Relaxed structures: Co(0001) on Sc2Si2O7(111) (thortveitite structure)

The metal film is strained to fit the substrate, and the learned potential PET-MAD placed it. DFT then relaxed the substrate's upper half and the film's two nearest planes, with the rest of the film rigid.

The substrate's slab alone (42 O, 12 Sc and 12 Si atoms), relaxed in r2SCAN+rVV10:
66
Lattice="-0.7554 7.5202 0 -10.6838 0 0 0 0 26.7495" pbc="T T F"
O -9.61 7.024 5.5
O -4.269 7.024 5.5
O -10.452 3.63 5.749
O -5.11 3.63 5.749
Sc -9.013 4.913 6.073
Sc -3.671 4.913 6.073
O -6.438 1.321 6.229
O -1.097 1.321 6.229
Si -7.715 0.265 6.412
Si -2.373 0.265 6.412
O -7.659 3.629 6.473
O -2.317 3.629 6.473
Si -6.226 2.968 6.692
Si -0.884 2.968 6.692
O -7.567 6.455 6.745
O -2.225 6.455 6.745
Sc -11.091 7.149 7.118
Sc -5.749 7.149 7.118
O -8.723 0.955 7.489
O -3.381 0.955 7.489
O -9.992 5.547 7.778
O -4.65 5.547 7.778
O -5.74 2.961 8.274
O -0.398 2.961 8.274
O -5.489 0.275 9.023
O -0.147 0.275 9.023
Sc -9.435 1.953 9.075
Sc -4.093 1.953 9.075
O -8.478 3.898 9.331
O -3.136 3.898 9.331
Si -9.371 5.262 9.255
Si -4.029 5.262 9.255
O -8.425 6.495 9.672
O -3.083 6.495 9.672
Si -6.703 0.183 10.085
Si -1.361 0.183 10.085
O -7.589 1.541 10.067
O -2.248 1.541 10.067
Sc -6.67 3.432 10.147
Sc -1.328 3.432 10.147
O -10.658 5.114 10.26
O -5.316 5.114 10.26
O -10.342 2.437 11.008
O -5 2.437 11.008
O -6.836 7.367 11.55
O -1.495 7.367 11.55
O -7.365 4.391 11.81
O -2.023 4.391 11.81
Sc -11.116 5.73 12.193
Sc -5.774 5.73 12.193
O -9.28 6.417 12.511
O -3.938 6.416 12.511
Si -9.921 2.411 12.615
Si -4.579 2.411 12.615
O -8.535 1.682 12.892
O -3.193 1.682 12.892
Si -8.382 5.09 12.872
Si -3.04 5.09 12.872
O -9.668 4.05 13.07
O -4.326 4.05 13.07
Sc -7.122 0.451 13.236
Sc -1.78 0.451 13.236
O -5.751 1.812 13.53
O -0.409 1.812 13.53
O -7.259 5.862 13.799
O -1.917 5.862 13.799

The strained film alone (60 Co atoms), relaxed in r2SCAN+rVV10:
60
Lattice="-0.7554 7.5202 0 -10.6838 0 0 0 0 26.7495" pbc="T T F"
Co -9.483 0.477 16.116
Co -5.26 0.978 16.116
Co -1.037 1.48 16.116
Co -7.497 1.981 16.116
Co -3.274 2.482 16.116
Co -9.735 2.984 16.116
Co -5.512 3.485 16.116
Co -1.288 3.986 16.116
Co -7.749 4.488 16.116
Co -3.526 4.989 16.116
Co -9.986 5.49 16.116
Co -5.763 5.992 16.116
Co -1.54 6.493 16.116
Co -8.001 6.995 16.116
Co -3.778 7.496 16.116
Co -1.594 0.159 18.031
Co -8.055 0.66 18.03
Co -3.831 1.161 18.031
Co -10.292 1.663 18.031
Co -6.069 2.164 18.031
Co -1.846 2.666 18.03
Co -8.306 3.167 18.03
Co -4.083 3.668 18.031
Co -10.544 4.17 18.031
Co -6.321 4.671 18.03
Co -2.097 5.172 18.03
Co -8.558 5.674 18.03
Co -4.335 6.175 18.03
Co -10.796 6.676 18.03
Co -6.572 7.178 18.03
Co -9.484 0.475 20.062
Co -5.261 0.977 20.062
Co -1.037 1.478 20.062
Co -7.498 1.979 20.062
Co -3.275 2.481 20.062
Co -9.736 2.982 20.062
Co -5.512 3.483 20.062
Co -1.289 3.985 20.062
Co -7.75 4.486 20.062
Co -3.527 4.987 20.062
Co -9.987 5.489 20.062
Co -5.764 5.99 20.062
Co -1.541 6.492 20.062
Co -8.002 6.993 20.062
Co -3.778 7.494 20.062
Co -1.615 0.141 22.066
Co -8.076 0.642 22.066
Co -3.853 1.144 22.066
Co -10.313 1.645 22.066
Co -6.09 2.147 22.066
Co -1.867 2.648 22.066
Co -8.328 3.149 22.066
Co -4.104 3.651 22.066
Co -10.565 4.152 22.066
Co -6.342 4.653 22.066
Co -2.119 5.154 22.066
Co -8.579 5.656 22.066
Co -4.356 6.157 22.066
Co -10.817 6.659 22.066
Co -6.594 7.16 22.066
